Relaxed point defects in BaTi5O11 (P21/c)

Each is one defect in a periodic cell, named by the atoms that it adds and removes. Nearby atoms may have rearranged, and its site needn't be the most stable one. Unless it was free, the lattice is the bulk crystal's, which may come from another functional.

One interstitial Zn atom (Ba8O88Ti40Zn, charge +2), loosely relaxed in r2SCAN:
137
Lattice="-6.4271 0 7.5809 -8.662 0 -7.5859 0 -14.092 0" pbc="T T T"
Zn -8.654 -7.048 -7.569
Ti -9.485 -2.285 -6.39
O -8.176 -1.014 -6.27
Ti -8.011 -9.599 -6.103
O -7.946 -5.794 -5.906
Ba -9.917 -12.943 -5.828
O -6.553 -10.683 -5.74
O -6.415 -3.663 -5.609
Ti -6.357 -7.173 -5.476
O -10.715 -1.471 -4.993
O -9.268 -10.401 -4.802
O -9.082 -3.42 -4.745
O -7.463 -13.027 -4.588
O -7.521 -8.451 -4.47
O -5.922 -1.18 -4.405
Ti -7.625 -4.637 -4.334
Ti -6.184 -11.829 -4.163
O -6.072 -5.866 -4.008
O -11.83 -3.528 -3.735
O -4.285 -3.491 -3.732
O -10.171 -8.278 -3.585
Ti -9.993 -2.281 -3.394
O -10.272 -12.922 -3.174
Ti -8.622 -9.501 -3.241
O -8.679 -5.68 -3.116
O -8.726 -1.066 -2.993
O -7.137 -10.698 -2.838
O -6.938 -3.698 -2.832
O -5.485 -12.638 -2.566
Ti -12.713 -4.801 -2.571
Ti -5.184 -4.728 -2.578
O -11.38 -6.049 -2.486
O -3.854 -6.022 -2.488
Ti -11.281 -11.639 -2.365
Ti -3.727 -11.635 -2.336
Ba -12.973 -8.323 -2.181
O -11.081 -1.285 -2.068
O -3.549 -1.274 -2.057
O -9.801 -10.45 -1.95
O -2.24 -10.438 -1.953
Ba -5.586 -8.217 -2.019
Ti -9.763 -6.927 -1.995
Ti -9.616 -13.972 -1.777
Ti -2.079 -13.971 -1.76
O -9.608 -3.408 -1.836
O -2.101 -3.42 -1.823
O -8.324 -8.33 -1.724
Ba -6.301 -1.159 -1.748
Ti -8.14 -4.571 -1.436
O -8.025 -13.083 -1.298
Ti -6.72 -11.807 -1.186
O -13.93 -5.667 -1.154
O -6.378 -5.585 -1.212
O -12.474 -10.729 -0.969
O -4.941 -10.719 -0.97
O -12.275 -3.668 -0.951
O -4.748 -3.641 -0.961
O -10.668 -8.109 -0.777
O -3.129 -8.111 -0.826
O -10.736 -12.724 -0.671
O -3.201 -12.703 -0.659
O -9.123 -5.875 -0.609
O -1.506 -5.925 -0.565
Ti -10.763 -2.424 -0.515
Ti -3.272 -2.405 -0.495
Ti -1.927 -9.389 -0.381
Ti -9.418 -9.344 -0.373
O -9.244 -1.232 -0.195
O -1.714 -1.225 -0.189
O -0.067 -10.565 -0.014
O -7.602 -10.539 -0.038
O -15.016 -3.535 0.033
O -7.479 -3.562 0.055
O -13.369 -12.876 0.207
O -5.838 -12.866 0.212
Ti -5.668 -4.757 0.394
Ti -13.15 -4.712 0.396
Ti -11.814 -11.698 0.51
Ti -4.315 -11.668 0.537
O -13.571 -8.179 0.585
O -5.959 -8.226 0.624
O -11.882 -1.398 0.677
O -4.345 -1.377 0.688
O -11.953 -5.989 0.848
O -4.413 -5.992 0.795
O -10.336 -10.459 0.979
O -2.805 -10.434 0.967
O -10.139 -3.381 0.989
O -2.609 -3.371 0.986
O -8.703 -8.515 1.23
O -1.148 -8.437 1.173
Ti -8.354 -2.298 1.211
O -7.055 -1.017 1.314
Ti -6.945 -9.527 1.45
O -6.76 -5.771 1.74
Ba -8.78 -12.941 1.767
Ti -13.002 -0.131 1.778
Ti -5.462 -0.128 1.798
O -5.473 -10.691 1.855
Ti -5.315 -7.175 2.008
Ba -9.496 -5.886 2.034
O -5.28 -3.651 1.967
O -11.533 -12.827 2.076
O -4.002 -12.816 2.085
Ba -2.108 -5.779 2.203
Ti -11.353 -2.47 2.356
Ti -3.805 -2.471 2.381
O -11.226 -8.078 2.508
O -3.703 -8.053 2.502
Ti -9.9 -9.377 2.598
Ti -2.366 -9.299 2.594
O -9.595 -1.464 2.585
O -8.143 -10.403 2.849
O -7.942 -3.401 2.855
O -6.356 -13.035 3.012
O -6.403 -8.421 3.135
O -4.809 -1.18 3.191
Ti -6.461 -4.615 3.267
Ti -5.091 -11.816 3.411
O -4.913 -5.827 3.602
O -10.795 -10.612 3.75
O -3.252 -10.574 3.754
O -9.008 -8.233 4.027
Ti -8.898 -2.272 4.182
Ti -7.458 -9.461 4.35
O -9.158 -12.922 4.424
O -7.561 -5.65 4.483
O -7.619 -1.075 4.608
O -6.002 -10.681 4.764
O -5.815 -3.702 4.821
O -4.365 -12.631 5.01
Ti -8.728 -6.931 5.503
O -7.135 -8.309 5.925
Ba -5.165 -1.157 5.85
Ti -7.069 -4.5 6.127
O -6.906 -13.085 6.291
Ti -5.599 -11.81 6.407

One interstitial Zn atom (Ba8O88Ti40Zn), loosely relaxed in r2SCAN:
137
Lattice="-6.4271 0 7.5809 -8.662 0 -7.5859 0 -14.092 0" pbc="T T T"
Ti -9.447 -2.297 -6.381
O -8.134 -1.032 -6.304
Ti -8.101 -9.565 -6.117
Ba -9.905 -12.949 -5.85
O -7.876 -5.82 -5.918
O -6.631 -10.73 -5.729
Ti -6.529 -7.226 -5.586
O -10.686 -1.442 -5.026
O -9.317 -10.463 -4.758
O -9.031 -3.379 -4.764
O -7.459 -13.09 -4.585
O -7.614 -8.455 -4.472
Ti -7.513 -4.579 -4.403
O -5.888 -1.218 -4.408
Ti -6.226 -11.843 -4.16
O -6.014 -5.839 -3.983
O -4.414 -10.679 -3.844
O -11.799 -3.486 -3.764
O -10.225 -8.316 -3.584
Ti -9.993 -2.25 -3.433
O -8.689 -5.745 -3.256
O -10.302 -12.918 -3.18
Ti -8.676 -9.524 -3.234
O -8.729 -1.042 -2.991
O -6.775 -3.585 -2.857
O -7.163 -10.703 -2.842
O -5.517 -12.648 -2.552
Ti -12.681 -4.764 -2.601
Ti -5.184 -4.7 -2.567
O -11.382 -6.025 -2.534
O -3.843 -6.034 -2.386
Ti -3.748 -11.66 -2.325
Ti -11.31 -11.64 -2.347
O -11.082 -1.292 -2.064
O -3.522 -1.29 -2.093
Ba -13.116 -8.214 -2.047
Ba -5.605 -8.188 -2.023
Ti -9.737 -6.867 -2.009
O -9.844 -10.453 -1.934
O -2.286 -10.454 -1.941
Ti -2.266 -6.928 -1.88
O -9.599 -3.401 -1.889
Ti -9.642 -13.956 -1.774
Ti -2.088 -13.968 -1.791
Ti -8.114 -4.579 -1.812
O -8.352 -8.32 -1.723
Ba -6.275 -1.134 -1.732
O -8.056 -13.059 -1.284
O -13.904 -5.593 -1.254
Ti -6.737 -11.793 -1.175
O -6.376 -5.536 -1.216
O -12.52 -10.719 -0.967
O -4.962 -10.694 -0.984
O -12.236 -3.667 -0.982
O -4.674 -3.627 -0.955
O -10.708 -8.093 -0.803
O -10.786 -12.722 -0.682
O -3.236 -12.718 -0.687
O -3.151 -8.121 -0.731
O -1.568 -5.852 -0.558
O -9.103 -5.832 -0.595
Ti -10.76 -2.492 -0.555
Ti -3.184 -2.396 -0.522
Ti -1.878 -9.38 -0.358
Ti -9.474 -9.293 -0.378
O -9.252 -1.185 -0.21
O -1.678 -1.209 -0.209
O -0.107 -10.567 -0.032
O -7.62 -10.517 -0.036
O -14.99 -3.551 0.039
O -7.384 -3.352 -0.044
O -13.396 -12.887 0.195
O -5.846 -12.827 0.209
Ti -13.152 -4.823 0.394
Ti -5.564 -4.695 0.364
Ti -11.874 -11.671 0.529
Ti -4.332 -11.605 0.539
O -13.533 -8.285 0.597
O -6.011 -8.18 0.625
O -11.817 -1.422 0.675
O -4.302 -1.361 0.672
O -11.924 -6.066 0.822
O -4.411 -5.979 0.825
Zn -8.374 -4.772 0.773
O -10.003 -3.459 0.942
O -10.377 -10.471 0.957
O -2.813 -10.473 0.959
O -2.572 -3.372 0.979
Ti -8.306 -2.118 1.148
O -8.77 -8.498 1.249
O -1.183 -8.526 1.237
O -7.016 -0.892 1.292
Ti -7.011 -9.47 1.444
O -6.87 -5.677 1.658
Ba -8.78 -12.87 1.753
O -5.497 -10.653 1.84
Ti -12.959 -0.159 1.771
Ti -5.378 -0.071 1.809
O -12.715 -3.67 1.883
Ti -5.304 -7.184 2.044
O -5.257 -3.637 1.951
O -11.546 -12.836 2.065
O -3.993 -12.778 2.072
Ba -1.938 -5.89 2.101
Ti -3.803 -2.479 2.341
Ti -11.287 -2.474 2.35
O -11.36 -8.192 2.539
O -3.751 -8.076 2.476
Ti -10.001 -9.412 2.599
Ti -2.389 -9.336 2.625
Ba -9.856 -6.126 2.577
O -9.562 -1.443 2.554
O -8.183 -10.42 2.826
O -7.92 -3.394 2.778
O -6.337 -13.008 3.005
O -6.473 -8.391 3.124
O -4.773 -1.162 3.181
Ti -6.491 -4.622 3.31
Ti -5.12 -11.739 3.422
O -4.96 -5.83 3.55
O -3.313 -10.596 3.762
O -10.602 -3.537 3.805
O -9.119 -8.296 4.033
Ti -8.836 -2.302 4.162
Ti -7.569 -9.456 4.333
O -9.169 -12.924 4.398
O -7.563 -5.663 4.481
O -7.597 -1.055 4.575
O -6.047 -10.665 4.756
O -5.814 -3.66 4.763
O -4.404 -12.625 5.01
O -8.448 -3.389 5.739
Ba -5.168 -1.162 5.843
O -7.235 -8.327 5.888
Ti -6.986 -4.571 6.169
O -6.926 -13.08 6.276
Ti -5.615 -11.812 6.388

One interstitial Zn atom (Ba8O88Ti40Zn, charge +1, atomic moments summing to 0.9 μB), loosely relaxed in r2SCAN:
137
Lattice="-6.4271 0 7.5809 -8.662 0 -7.5859 0 -14.092 0" pbc="T T T"
Ti -9.446 -2.3 -6.389
O -8.134 -1.033 -6.309
Ti -8.105 -9.567 -6.119
O -7.859 -5.797 -5.916
Ba -9.909 -12.95 -5.849
O -6.634 -10.729 -5.728
Ti -6.52 -7.238 -5.572
O -10.685 -1.444 -5.028
O -9.315 -10.455 -4.752
O -9.028 -3.38 -4.758
O -7.456 -13.093 -4.583
O -7.61 -8.447 -4.47
Ti -7.507 -4.575 -4.413
O -5.885 -1.226 -4.418
Ti -6.221 -11.838 -4.161
O -6.004 -5.836 -3.983
O -4.414 -10.681 -3.847
O -11.8 -3.49 -3.765
O -10.216 -8.303 -3.581
Ti -9.991 -2.241 -3.437
O -10.306 -12.912 -3.18
Ti -8.669 -9.529 -3.229
O -8.661 -5.73 -3.214
O -8.73 -1.032 -2.994
O -6.787 -3.595 -2.878
O -7.159 -10.698 -2.843
O -5.519 -12.645 -2.551
Ti -12.682 -4.764 -2.624
Ti -5.165 -4.72 -2.559
O -11.379 -6.032 -2.54
O -3.844 -6.038 -2.383
Ti -3.748 -11.659 -2.322
Ti -11.314 -11.635 -2.348
O -11.082 -1.294 -2.065
O -3.52 -1.289 -2.095
Ba -13.128 -8.219 -2.047
Ba -5.601 -8.194 -2.011
Ti -9.761 -6.894 -1.995
O -9.838 -10.451 -1.932
O -2.289 -10.454 -1.938
Ti -2.25 -6.936 -1.876
O -9.596 -3.39 -1.89
Ti -2.089 -13.964 -1.793
Ti -9.64 -13.946 -1.776
Ti -8.11 -4.548 -1.791
O -8.353 -8.325 -1.721
Ba -6.27 -1.126 -1.744
O -8.056 -13.055 -1.284
O -13.896 -5.598 -1.251
Ti -6.733 -11.793 -1.173
O -6.37 -5.526 -1.219
O -12.521 -10.718 -0.965
O -4.962 -10.695 -0.981
O -12.228 -3.681 -0.985
O -4.675 -3.626 -0.959
O -10.7 -8.086 -0.803
O -10.786 -12.718 -0.683
O -3.236 -12.717 -0.684
O -3.147 -8.116 -0.726
O -1.56 -5.854 -0.559
O -9.103 -5.832 -0.617
Ti -10.766 -2.474 -0.554
Ti -3.187 -2.391 -0.521
Ti -1.884 -9.384 -0.354
Ti -9.461 -9.31 -0.37
O -9.251 -1.185 -0.21
O -1.674 -1.213 -0.211
O -0.106 -10.563 -0.032
O -7.626 -10.507 -0.041
O -14.988 -3.553 0.037
O -7.395 -3.367 -0.048
O -13.395 -12.889 0.195
O -5.849 -12.826 0.211
Ti -13.131 -4.834 0.364
Ti -5.566 -4.691 0.368
Ti -11.877 -11.675 0.527
Ti -4.33 -11.608 0.54
O -13.537 -8.275 0.608
O -6.01 -8.18 0.628
O -11.816 -1.434 0.672
O -4.301 -1.361 0.671
O -11.92 -6.076 0.815
O -4.417 -5.978 0.827
Zn -8.395 -4.775 0.783
O -10.008 -3.462 0.936
O -10.378 -10.468 0.955
O -2.818 -10.467 0.967
O -2.572 -3.372 0.975
Ti -8.31 -2.114 1.148
O -8.773 -8.498 1.246
O -1.185 -8.528 1.24
O -7.016 -0.899 1.288
Ti -7.004 -9.473 1.448
O -6.878 -5.675 1.656
Ba -8.782 -12.871 1.754
O -5.501 -10.655 1.841
Ti -12.971 -0.151 1.775
Ti -5.381 -0.07 1.81
O -12.736 -3.679 1.879
Ti -5.305 -7.185 2.044
O -5.262 -3.634 1.951
O -11.548 -12.837 2.064
O -3.996 -12.778 2.075
Ba -1.941 -5.889 2.088
Ti -3.803 -2.475 2.336
Ti -11.285 -2.482 2.352
O -11.359 -8.192 2.536
O -3.749 -8.072 2.483
O -9.569 -1.448 2.549
Ti -9.997 -9.418 2.604
Ti -2.392 -9.332 2.628
Ba -9.849 -6.139 2.595
O -8.186 -10.419 2.825
O -7.929 -3.397 2.774
O -6.338 -13.012 3.006
O -6.475 -8.393 3.126
O -4.77 -1.161 3.179
Ti -6.498 -4.621 3.306
Ti -5.121 -11.743 3.421
O -4.961 -5.827 3.549
O -3.312 -10.593 3.761
O -10.612 -3.538 3.806
O -9.124 -8.302 4.034
Ti -8.836 -2.298 4.164
Ti -7.569 -9.461 4.334
O -9.169 -12.922 4.399
O -7.564 -5.664 4.48
O -7.598 -1.053 4.569
O -6.051 -10.668 4.757
O -5.81 -3.666 4.763
O -4.404 -12.621 5.01
O -8.446 -3.39 5.734
Ba -5.173 -1.158 5.837
O -7.237 -8.327 5.889
Ti -6.99 -4.565 6.166
O -6.926 -13.079 6.277
Ti -5.617 -11.811 6.386

One interstitial Al atom (AlBa8O88Ti40, charge +3), loosely relaxed in r2SCAN:
137
Lattice="-6.4271 0 7.5809 -8.662 0 -7.5859 0 -14.092 0" pbc="T T T"
Al -8.646 -7.029 -7.562
Ti -9.474 -2.287 -6.395
O -8.177 -1.002 -6.272
Ti -7.996 -9.588 -6.141
O -8.018 -5.873 -6.009
Ba -9.909 -12.931 -5.843
O -6.437 -3.694 -5.623
Ti -6.33 -7.167 -5.498
O -10.717 -1.471 -4.994
O -9.261 -10.348 -4.859
O -9.083 -3.429 -4.763
O -7.449 -13.009 -4.599
O -7.495 -8.454 -4.502
O -5.925 -1.186 -4.423
Ti -7.636 -4.665 -4.344
Ti -6.165 -11.817 -4.174
O -6.099 -5.891 -4.047
O -11.836 -3.541 -3.745
O -4.297 -3.49 -3.743
O -10.155 -8.257 -3.602
Ti -9.979 -2.28 -3.401
Ti -8.593 -9.468 -3.269
O -10.259 -12.912 -3.185
O -8.693 -5.688 -3.137
O -8.714 -1.065 -3.003
O -7.13 -10.688 -2.855
O -6.959 -3.714 -2.869
O -5.462 -12.614 -2.575
Ti -12.7 -4.784 -2.603
Ti -5.178 -4.708 -2.569
O -11.387 -6.051 -2.473
O -3.858 -6.003 -2.487
Ti -11.255 -11.626 -2.36
Ti -3.706 -11.605 -2.338
Ba -12.948 -8.323 -2.204
O -11.073 -1.285 -2.083
O -3.544 -1.262 -2.065
O -9.78 -10.441 -1.972
Ba -5.573 -8.205 -2.022
Ti -9.768 -6.926 -1.998
Ti -9.606 -13.966 -1.794
Ti -2.066 -13.957 -1.769
O -9.615 -3.412 -1.849
O -2.109 -3.424 -1.82
Ba -6.291 -1.149 -1.768
O -8.308 -8.324 -1.743
Ti -8.143 -4.567 -1.443
O -8.01 -13.078 -1.309
Ti -6.71 -11.797 -1.2
O -6.38 -5.571 -1.221
O -14.012 -5.785 -1.071
O -12.455 -10.717 -0.973
O -4.922 -10.699 -0.976
O -12.295 -3.7 -0.966
O -4.757 -3.626 -0.976
O -10.651 -8.116 -0.781
O -3.118 -8.088 -0.836
O -10.723 -12.71 -0.687
O -3.171 -12.669 -0.661
O -9.118 -5.874 -0.618
O -1.409 -5.979 -0.5
Ti -10.76 -2.42 -0.526
Ti -3.255 -2.388 -0.499
Ti -1.908 -9.351 -0.383
Ti -9.391 -9.348 -0.393
O -9.251 -1.232 -0.203
O -1.711 -1.213 -0.195
O -0.058 -10.56 -0.023
O -7.582 -10.529 -0.044
O -7.485 -3.556 0.045
O -15.004 -3.52 0.022
O -13.356 -12.868 0.195
O -5.815 -12.851 0.202
Ti -13.163 -4.717 0.38
Ti -5.672 -4.74 0.39
Ti -11.808 -11.695 0.502
Ti -4.302 -11.652 0.529
O -13.653 -8.105 0.503
O -5.949 -8.209 0.619
O -11.895 -1.412 0.659
O -4.343 -1.371 0.689
O -11.95 -5.988 0.838
O -4.415 -5.967 0.783
O -10.308 -10.459 0.978
O -2.773 -10.378 0.966
O -10.145 -3.383 0.977
O -2.607 -3.363 0.975
O -1.049 -8.292 1.071
O -8.685 -8.512 1.221
Ti -8.357 -2.286 1.205
O -7.056 -1.006 1.307
Ti -6.926 -9.513 1.445
O -6.759 -5.758 1.747
Ba -8.776 -12.936 1.769
O -12.957 -10.657 1.822
O -5.451 -10.669 1.847
Ti -13.001 -0.124 1.773
Ti -5.465 -0.11 1.786
Ti -5.304 -7.158 2.002
Ba -9.486 -5.876 2.024
O -5.288 -3.64 1.977
O -11.523 -12.82 2.066
O -3.991 -12.796 2.081
Ba -2.129 -5.755 2.213
Ti -11.362 -2.48 2.338
Ti -3.802 -2.438 2.365
O -11.204 -8.078 2.483
O -3.681 -8.031 2.476
Ti -9.881 -9.378 2.569
Ti -2.366 -9.295 2.606
O -9.604 -1.468 2.576
O -8.111 -10.372 2.868
O -7.938 -3.395 2.856
O -6.353 -13.017 3
O -6.374 -8.395 3.136
O -4.81 -1.164 3.184
Ti -6.458 -4.596 3.256
Ti -5.085 -11.806 3.4
O -4.912 -5.824 3.604
O -10.772 -10.592 3.743
O -3.232 -10.537 3.746
O -8.968 -8.19 4.043
Ti -8.903 -2.262 4.177
Ti -7.432 -9.426 4.349
O -9.142 -12.897 4.424
O -7.569 -5.629 4.51
O -7.618 -1.072 4.599
O -5.983 -10.653 4.759
O -5.803 -3.731 4.856
O -4.353 -12.608 4.997
Ti -8.723 -6.918 5.489
O -8.633 -10.387 5.624
Ba -5.161 -1.152 5.842
O -7.06 -8.215 5.998
Ti -7.072 -4.503 6.131
O -6.887 -13.078 6.273
Ti -5.586 -11.799 6.392

One interstitial Al atom (AlBa8O88Ti40, charge +1), loosely relaxed in r2SCAN:
137
Lattice="-6.4271 0 7.5809 -8.662 0 -7.5859 0 -14.092 0" pbc="T T T"
Al -8.655 -7.045 -7.568
Ti -9.487 -2.306 -6.401
O -8.185 -1.01 -6.264
Ti -7.983 -9.576 -6.086
O -8.034 -5.887 -6.016
Ba -9.91 -12.937 -5.841
O -6.445 -3.698 -5.614
Ti -6.357 -7.177 -5.494
O -10.727 -1.474 -4.986
O -9.283 -10.366 -4.853
O -9.093 -3.44 -4.759
O -7.455 -13.014 -4.594
O -7.5 -8.46 -4.482
O -5.934 -1.19 -4.419
Ti -7.623 -4.663 -4.335
Ti -6.164 -11.838 -4.163
O -6.088 -5.902 -4.013
O -4.354 -10.593 -3.803
O -4.302 -3.505 -3.754
O -11.837 -3.553 -3.747
O -10.165 -8.268 -3.588
Ti -9.978 -2.295 -3.402
O -10.258 -12.929 -3.183
Ti -8.628 -9.517 -3.23
O -8.694 -5.704 -3.123
O -8.717 -1.078 -2.993
O -7.132 -10.706 -2.843
O -6.994 -3.697 -2.844
O -5.466 -12.638 -2.561
Ti -12.71 -4.798 -2.599
Ti -5.203 -4.742 -2.595
O -11.394 -6.06 -2.455
Ti -11.287 -11.669 -2.359
O -3.858 -5.995 -2.421
Ti -3.712 -11.626 -2.318
Ba -12.961 -8.333 -2.208
O -11.082 -1.297 -2.078
O -3.559 -1.27 -2.061
O -9.797 -10.459 -1.961
Ba -5.585 -8.213 -2.033
Ti -9.763 -6.938 -1.989
Ti -9.616 -13.981 -1.777
O -9.631 -3.423 -1.841
O -2.136 -3.43 -1.817
Ba -6.3 -1.174 -1.764
Ti -2.071 -13.968 -1.739
O -8.318 -8.333 -1.727
Ti -8.137 -4.595 -1.434
O -8.018 -13.092 -1.302
Ti -6.711 -11.809 -1.182
O -6.406 -5.586 -1.213
O -14.018 -5.802 -1.073
O -12.464 -10.728 -0.966
O -4.936 -10.71 -0.966
O -12.307 -3.695 -0.954
O -4.788 -3.602 -0.964
O -10.672 -8.137 -0.773
O -3.132 -8.124 -0.827
O -10.735 -12.731 -0.686
O -3.179 -12.681 -0.646
O -9.148 -5.874 -0.599
O -1.411 -5.984 -0.482
Ti -10.769 -2.456 -0.535
Ti -3.283 -2.418 -0.501
Ti -9.418 -9.361 -0.369
Ti -1.901 -9.355 -0.367
O -9.259 -1.238 -0.198
O -1.728 -1.216 -0.188
O -0.06 -10.581 0.002
O -7.586 -10.546 -0.032
O -15.024 -3.523 0.018
O -7.497 -3.558 0.052
O -13.351 -12.888 0.207
O -5.824 -12.863 0.215
Ti -13.175 -4.738 0.385
Ti -5.666 -4.743 0.389
Ti -11.8 -11.682 0.522
O -13.667 -8.116 0.5
Ti -4.312 -11.633 0.559
O -5.928 -8.232 0.615
O -11.902 -1.418 0.662
O -4.349 -1.369 0.701
O -11.95 -5.975 0.846
O -4.409 -5.963 0.791
O -10.295 -10.501 0.984
O -2.773 -10.406 0.973
O -10.147 -3.389 0.985
O -2.618 -3.375 0.985
O -1.059 -8.301 1.096
O -8.674 -8.513 1.231
Ti -8.366 -2.291 1.205
O -7.063 -1.009 1.318
Ti -6.954 -9.504 1.452
O -6.765 -5.771 1.746
Ba -8.783 -12.928 1.779
O -12.946 -10.672 1.834
Ti -13.008 -0.132 1.755
Ti -5.463 -0.114 1.79
O -5.451 -10.678 1.859
Ti -5.32 -7.167 2.001
O -5.286 -3.642 1.981
O -11.52 -12.832 2.081
O -3.999 -12.803 2.094
Ba -9.501 -5.892 2.051
Ba -2.125 -5.772 2.225
Ti -11.37 -2.479 2.342
O -11.224 -8.106 2.44
Ti -3.802 -2.44 2.374
O -3.688 -8.041 2.475
Ti -9.881 -9.365 2.616
Ti -2.371 -9.304 2.619
O -9.613 -1.466 2.58
O -8.088 -10.407 2.859
O -7.947 -3.397 2.861
O -6.366 -13.023 3.01
O -6.388 -8.396 3.138
O -4.818 -1.169 3.196
Ti -6.457 -4.596 3.256
Ti -5.109 -11.805 3.419
O -4.916 -5.832 3.61
O -3.247 -10.547 3.766
O -8.993 -8.198 4.031
Ti -8.916 -2.266 4.182
O -9.143 -12.911 4.437
Ti -7.463 -9.438 4.354
O -7.581 -5.644 4.496
O -7.626 -1.089 4.614
O -5.988 -10.664 4.78
O -5.798 -3.737 4.873
O -4.352 -12.629 5.001
Ti -8.721 -6.922 5.513
O -8.638 -10.4 5.633
Ba -5.17 -1.162 5.856
O -7.049 -8.216 6.031
Ti -7.098 -4.521 6.109
O -6.895 -13.091 6.284
Ti -5.598 -11.788 6.421

One interstitial Al atom (AlBa8O88Ti40, charge +2, atomic moments summing to 0.9 μB), loosely relaxed in r2SCAN:
137
Lattice="-6.4271 0 7.5809 -8.662 0 -7.5859 0 -14.092 0" pbc="T T T"
Al -8.647 -7.034 -7.572
Ti -9.475 -2.293 -6.4
O -8.178 -1.002 -6.275
Ti -7.987 -9.58 -6.128
O -8.023 -5.872 -6.014
Ba -9.901 -12.928 -5.845
O -6.439 -3.691 -5.622
Ti -6.339 -7.164 -5.498
O -10.716 -1.47 -4.994
O -9.268 -10.351 -4.86
O -9.084 -3.43 -4.763
O -7.447 -13.006 -4.602
O -7.498 -8.451 -4.494
O -5.925 -1.184 -4.424
Ti -7.625 -4.665 -4.341
Ti -6.16 -11.819 -4.173
O -6.093 -5.891 -4.034
O -4.294 -3.491 -3.756
O -11.83 -3.543 -3.748
O -10.158 -8.26 -3.6
Ti -9.977 -2.285 -3.406
Ti -8.601 -9.475 -3.263
O -10.258 -12.916 -3.187
O -8.691 -5.691 -3.132
O -8.713 -1.068 -3.003
O -7.13 -10.692 -2.853
O -6.979 -3.699 -2.859
O -5.462 -12.621 -2.573
Ti -12.701 -4.784 -2.604
Ti -5.185 -4.72 -2.581
O -11.387 -6.051 -2.47
Ti -11.258 -11.633 -2.36
O -3.853 -5.991 -2.449
Ti -3.705 -11.605 -2.338
Ba -12.952 -8.321 -2.21
O -11.076 -1.285 -2.084
O -3.547 -1.259 -2.067
O -9.784 -10.444 -1.974
Ba -5.565 -8.195 -2.039
Ti -9.765 -6.926 -1.99
Ti -9.608 -13.972 -1.792
Ti -2.067 -13.958 -1.761
O -9.621 -3.413 -1.848
O -2.119 -3.421 -1.824
Ba -6.295 -1.158 -1.769
O -8.309 -8.323 -1.741
Ti -8.138 -4.572 -1.44
O -8.011 -13.082 -1.308
Ti -6.71 -11.8 -1.201
O -6.394 -5.572 -1.22
O -14.011 -5.789 -1.076
O -12.456 -10.716 -0.975
O -4.925 -10.703 -0.975
O -12.296 -3.694 -0.964
O -4.773 -3.602 -0.974
O -10.657 -8.122 -0.781
O -3.122 -8.104 -0.833
O -10.726 -12.716 -0.693
O -3.17 -12.671 -0.656
O -9.131 -5.868 -0.61
O -1.402 -5.977 -0.491
Ti -10.763 -2.429 -0.534
Ti -3.264 -2.401 -0.504
Ti -9.398 -9.352 -0.382
Ti -1.903 -9.348 -0.382
O -9.253 -1.231 -0.203
O -1.717 -1.211 -0.195
O -0.053 -10.566 -0.015
O -7.578 -10.531 -0.047
O -7.489 -3.551 0.047
O -15.011 -3.516 0.015
O -13.348 -12.871 0.195
O -5.814 -12.852 0.203
Ti -13.167 -4.722 0.38
Ti -5.666 -4.732 0.383
Ti -11.8 -11.683 0.505
Ti -4.302 -11.647 0.536
O -13.658 -8.107 0.495
O -5.933 -8.214 0.611
O -11.895 -1.411 0.656
O -4.34 -1.365 0.694
O -11.947 -5.974 0.835
O -4.409 -5.959 0.783
O -10.293 -10.48 0.973
O -2.77 -10.386 0.965
O -10.142 -3.379 0.977
O -2.608 -3.365 0.976
O -1.05 -8.293 1.078
O -8.67 -8.508 1.218
Ti -8.358 -2.283 1.203
O -7.056 -1.001 1.306
Ti -6.929 -9.508 1.442
O -6.756 -5.759 1.741
Ba -8.773 -12.924 1.769
O -12.949 -10.66 1.824
O -5.445 -10.669 1.847
Ti -13 -0.123 1.764
Ti -5.461 -0.108 1.787
Ti -5.306 -7.155 1.993
Ba -9.495 -5.886 2.043
O -5.281 -3.636 1.975
O -11.519 -12.822 2.068
O -3.989 -12.796 2.083
Ba -2.12 -5.757 2.212
Ti -11.362 -2.48 2.339
O -11.214 -8.088 2.448
Ti -3.803 -2.439 2.363
O -3.678 -8.03 2.471
Ti -9.875 -9.362 2.586
Ti -2.367 -9.296 2.604
O -9.606 -1.46 2.573
O -8.089 -10.384 2.858
O -7.937 -3.388 2.853
O -6.353 -13.015 3.001
O -6.375 -8.392 3.132
O -4.81 -1.163 3.187
Ti -6.457 -4.595 3.256
Ti -5.089 -11.799 3.405
O -4.908 -5.821 3.601
O -3.236 -10.538 3.749
O -10.775 -10.59 3.757
O -8.975 -8.189 4.032
Ti -8.908 -2.261 4.175
Ti -7.444 -9.419 4.345
O -9.14 -12.898 4.425
O -7.568 -5.632 4.494
O -7.619 -1.075 4.601
O -5.983 -10.654 4.763
O -5.792 -3.729 4.86
O -4.351 -12.611 4.996
Ti -8.717 -6.913 5.495
O -8.631 -10.39 5.624
Ba -5.165 -1.155 5.845
O -7.047 -8.213 6.011
Ti -7.083 -4.509 6.117
O -6.887 -13.081 6.276
Ti -5.587 -11.793 6.396
